Relaxed crystal structures

NaZnF3 (R3c), relaxed in r2SCAN:
{"group": "R3c", "cell": {"a": 5.464, "c": 13.825}, "sites": [["Na", "6a", 0, 0, 0], ["Zn", "6a", 0, 0, 0.2213], ["F", "18b", -0.0623, 0.2598, 0.129]]}

LiZnF3 (R3c), relaxed in r2SCAN:
{"group": "R3c", "cell": {"a": 5.064, "c": 13.77}, "sites": [["Li", "6a", 0, 0, 0], ["Zn", "6a", 0, 0, 0.2069], ["F", "18b", 0.0022, 0.3093, 0.107]]}

GaF (P4/nmm), relaxed in r2SCAN:
{"group": "P4/nmm", "origin": 2, "cell": {"a": 3.731, "c": 4.612}, "sites": [["Ga", "2c", 0.25, 0.25, 0.2828], ["F", "2a", 0.75, 0.25, 0]]}

SnF4 (R3m), relaxed in r2SCAN:
{"group": "R3m", "cell": {"a": 6.108, "c": 5.589}, "sites": [["Sn", "3a", 0, 0, 0], ["F", "3a", 0, 0, 0.3422], ["F", "9b", 0.1409, 0.8591, 0.7528]]}

PbF4 (R3m), relaxed in r2SCAN:
{"group": "R3m", "cell": {"a": 6.364, "c": 5.817}, "sites": [["Pb", "3a", 0, 0, 0], ["F", "3a", 0, 0, 0.3424], ["F", "9b", 0.1392, 0.8608, 0.7468]]}
